Relaxed surfaces of ZrGeGa2 (Cmcm)

Miller indices refer to the conventional cell with roughly a = 3.9 Å, b = 55.9 Å, c = 3.9 Å. A slab's termination, or an adsorbate's site, needn't be the most stable one. Unless it was free, the lattice is the bulk crystal's, which may come from another functional.

A (010) slab (12 Ga, 6 Ge and 6 Zr atoms), relaxed in r2SCAN:
24
Lattice="3.8755 0 0 0 3.8833 0 0 0 40.5916" pbc="T T F"
Ge 2.907 1.942 7.33
Ge 0.969 0 7.56
Zr 2.907 0 9.738
Ga 0.969 1.942 9.715
Ga 0.969 0 12.029
Ga 2.907 1.942 12.022
Zr 0.969 1.942 14.293
Ga 2.907 0 14.362
Ga 0.969 0 16.587
Ga 2.907 1.942 16.564
Zr 2.907 0 18.847
Ge 0.969 1.942 19.34
Ge 2.907 1.942 21.251
Zr 0.969 0 21.745
Ga 2.907 0 24.004
Ga 0.969 1.942 24.027
Ga 0.969 0 26.229
Zr 2.907 1.942 26.298
Ga 2.907 0 28.563
Ga 0.969 1.942 28.57
Zr 0.969 0 30.853
Ga 2.907 1.942 30.877
Ge 2.907 0 33.031
Ge 0.969 1.942 33.262

A (1 11 1) slab (60 Ga, 30 Ge and 30 Zr atoms), relaxed in r2SCAN:
120
Lattice="5.4863 0 0 1.3412 31.869 0 0 0 25.9544" pbc="T T F"
Ga 4.811 8.433 7.292
Ga 4.811 3.603 7.648
Ge 3.548 11.448 7.559
Ge 0.581 11.45 7.557
Ga 0.704 6.243 7.726
Ga 3.431 6.251 7.721
Zr 2.067 9.06 7.88
Ge 6.184 29.871 7.976
Zr 2.068 3.677 8.109
Ga 4.786 22.202 8.095
Ga 3.302 24.384 8.244
Ge 4.771 27.735 8.244
Ga 0.695 1.043 8.292
Ga 3.434 1.065 8.306
Ga 4.797 16.849 8.341
Ga 3.322 19.03 8.343
Zr 2.044 21.703 8.318
Ga 6.273 24.376 8.293
Zr 2.008 27.171 8.333
Ga 6.272 19.018 8.358
Zr 3.43 30.267 8.43
Ge 0.735 13.802 8.508
Ge 3.384 13.799 8.515
Zr 2.053 16.269 8.561
Ga 2.07 7.167 9.934
Ge 0.68 10.255 9.931
Ge 3.45 10.252 9.934
Ga 3.486 4.984 10.241
Ga 0.667 4.98 10.254
Zr 4.812 7.808 10.291
Ga 2.066 2.216 10.433
Zr 4.791 20.391 10.448
Zr 4.762 25.73 10.365
Zr 4.812 2.423 10.524
Ge 3.42 28.526 10.534
Ga 6.161 23.044 10.582
Ga 3.417 23.051 10.583
Ga 2.037 31.586 10.628
Ga 4.777 31.6 10.627
Zr 4.802 14.971 10.731
Ga 2.048 20.431 10.678
Zr 6.136 28.97 10.748
Ga 3.444 17.749 10.758
Ga 6.142 17.744 10.769
Ge 2.033 26.189 10.792
Ge 0.715 12.527 10.989
Ge 3.407 12.525 10.987
Ga 2.059 15.449 11.132
Ga 4.813 6.019 12.459
Ge 0.663 8.95 12.482
Ge 3.474 8.951 12.483
Ga 0.701 3.709 12.733
Ga 3.437 3.712 12.724
Zr 2.069 6.539 12.716
Zr 2.061 24.386 12.845
Ga 4.828 0.893 12.859
Zr 2.083 1.126 12.943
Ga 3.396 21.746 12.922
Ga 6.161 21.749 12.907
Ge 6.16 27.175 12.881
Zr 2.051 19.055 13.012
Ga 2.079 30.305 13.033
Ga 4.801 30.301 13.047
Ga 4.792 19.288 13.095
Ge 4.802 24.876 13.074
Zr 3.414 27.664 13.11
Zr 2.065 13.642 13.238
Ga 0.697 16.469 13.23
Ga 3.433 16.473 13.221
Ge 0.66 11.23 13.471
Ge 3.471 11.231 13.472
Ga 4.807 14.162 13.495
Ga 2.075 4.732 14.822
Ge 0.727 7.656 14.967
Ge 3.419 7.655 14.965
Ga 0.69 2.432 15.196
Ga 3.478 2.437 15.185
Zr 4.818 5.21 15.223
Zr 4.826 23.08 15.206
Ge 3.443 25.861 15.162
Ga 3.438 20.465 15.327
Ga 6.184 20.451 15.327
Ga 3.427 31.619 15.276
Zr 4.808 17.759 15.431
Ge 2.055 23.524 15.421
Ga 2.058 28.999 15.371
Ga 4.8 29.006 15.372
Ga 2.068 17.965 15.521
Zr 6.171 31.66 15.506
Zr 6.199 26.321 15.589
Zr 4.809 12.374 15.663
Ga 0.648 15.197 15.713
Ga 3.467 15.201 15.7
Ge 0.684 9.93 16.021
Ge 3.454 9.926 16.024
Ga 2.064 13.014 16.021
Zr 2.081 3.912 17.393
Ge 0.75 6.383 17.44
Ge 3.399 6.379 17.447
Zr 2.045 21.783 17.525
Ga 0.812 1.152 17.611
Ga 3.349 1.163 17.597
Ga 4.823 3.332 17.613
Ga 6.186 19.117 17.648
Zr 3.467 24.879 17.622
Zr 3.431 30.348 17.636
Ga 3.439 19.138 17.663
Ge 6.19 24.316 17.711
Ga 2.173 27.666 17.711
Ga 4.689 27.674 17.662
Zr 2.066 16.504 17.845
Ga 6.175 29.848 17.86
Ge 4.778 22.179 17.978
Zr 2.067 11.121 18.075
Ga 0.703 13.931 18.234
Ga 3.43 13.938 18.228
Ga 4.809 16.578 18.306
Ge 0.586 8.734 18.396
Ge 3.553 8.731 18.397
Ga 4.809 11.748 18.662
